Relaxed structures: Pm-3m BaNbO3(110) on P6/mmm NdGa2(10-11)

2 cells of BaNbO3(110) on 2 of NdGa2(10-11), with [001] along [1-210]; the film is strained by +3.5% and −2.4% in the plane and +0.1% along its normal. The learned potential PET-MAD placed the film on the substrate, for up to three pairs of terminations. DFT then relaxed up to 6 Å on each side of the interface, with the rest of the substrate held and the rest of the film rigid, and the same atoms of each slab alone.

The interface (8 Ba, 20 Ga, 8 Nb, 10 Nd and 24 O atoms), relaxed in r2SCAN+rVV10:
70
Lattice="4.232 0 0 0 11.2889 0 0 0 38.4" pbc="T T F"
Ga 2.11 3.839 6.81
Ga 4.226 9.483 6.81
Nd 4.227 1.673 7.031
Nd 2.111 7.317 7.031
Ga 4.226 4.878 7.539
Ga 2.11 10.523 7.539
Ga 2.111 1.019 9.329
Ga 4.226 6.664 9.329
Nd 2.122 4.206 10.012
Nd 0.006 9.851 10.012
Ga 4.226 1.763 10.368
Ga 2.111 7.407 10.368
Ga 0 3.31 12.313
Ga 2.116 8.955 12.313
Nd 2.116 0.885 12.777
Nd 0 6.529 12.777
Ga 2.116 4.104 13.242
Ga 0 9.748 13.242
Ga 4.231 0.098 15.027
Ga 2.115 5.684 15.137
Nd 2.113 8.856 15.534
Nd 0.001 3.266 15.614
Ga 2.115 0.881 15.986
Ga 4.231 6.399 16.156
Ga 2.119 2.517 17.864
Ga 4.224 8.153 17.877
Nd 4.229 0.005 18.245
Nd 2.115 5.589 18.641
Ga 2.107 9.179 18.677
Ga 0.004 3.266 18.943
O 0.019 6.296 20.321
O 4.232 0.484 20.479
Ba 2.132 1.89 21.45
Nb 0.014 4.748 21.402
O 2.131 4.737 21.417
Ba 2.14 7.561 21.676
Nb 0.048 10.435 21.773
O 2.121 10.35 21.89
O 0.015 3.241 22.926
O 0.013 8.818 22.983
O 0.015 6.034 23.115
O 0.017 0.363 23.247
Ba 2.131 4.698 24.406
Nb 0.016 1.927 24.5
O 2.133 1.931 24.503
Nb 0.016 7.485 24.509
O 2.132 7.519 24.514
Ba 2.139 10.368 24.592
O 0.018 0.492 25.945
O 0.018 3.314 25.945
O 0.018 6.136 25.945
O 0.018 8.959 25.945
Ba 2.134 1.882 27.41
Nb 0.017 4.719 27.405
O 2.132 4.725 27.408
Ba 2.134 7.526 27.41
Nb 0.017 10.364 27.405
O 2.132 10.369 27.408
O 0.015 3.2 28.706
O 0.015 8.845 28.706
O 0.014 0.397 28.924
O 0.014 6.042 28.924
O 2.126 1.911 30.245
O 2.126 7.555 30.245
Nb 0.032 2.065 30.284
Nb 0.032 7.709 30.284
Ba 2.144 4.753 30.415
Ba 2.144 10.398 30.415
O 0.018 3.438 31.488
O 0.018 9.083 31.488

The strained slab of Pm-3m BaNbO3(110) alone (8 Ba, 8 Nb and 24 O atoms), relaxed in r2SCAN+rVV10:
40
Lattice="4.232 0 0 0 11.2889 0 0 0 25.6" pbc="T T F"
O 0.018 0.589 7.297
O 0.02 6.235 7.298
Ba 2.094 1.891 8.36
Ba 2.094 7.535 8.362
O 2.153 4.688 8.515
Nb 4.172 4.854 8.498
O 2.151 10.332 8.517
Nb 4.174 10.498 8.5
O 0.012 3.174 9.783
O 0.012 8.818 9.781
O 0.036 0.315 10.075
O 0.038 5.959 10.075
Nb 0.018 1.887 11.344
O 2.134 1.891 11.317
Nb 0.018 7.53 11.344
O 2.135 7.535 11.317
Ba 2.124 4.693 11.384
Ba 2.124 10.337 11.384
O 0.015 0.487 12.791
O 0.015 3.309 12.791
O 0.015 6.131 12.791
O 0.015 8.953 12.791
Ba 2.131 1.877 14.256
Nb 0.015 4.714 14.252
O 2.13 4.72 14.254
Ba 2.131 7.521 14.256
Nb 0.015 10.359 14.252
O 2.13 10.364 14.254
O 0.013 3.195 15.553
O 0.013 8.84 15.553
O 0.012 0.392 15.77
O 0.012 6.037 15.77
O 2.123 1.906 17.091
Nb 0.03 2.06 17.13
O 2.123 7.55 17.091
Nb 0.03 7.704 17.13
Ba 2.142 4.748 17.262
Ba 2.142 10.393 17.262
O 0.015 3.433 18.334
O 0.015 9.078 18.334
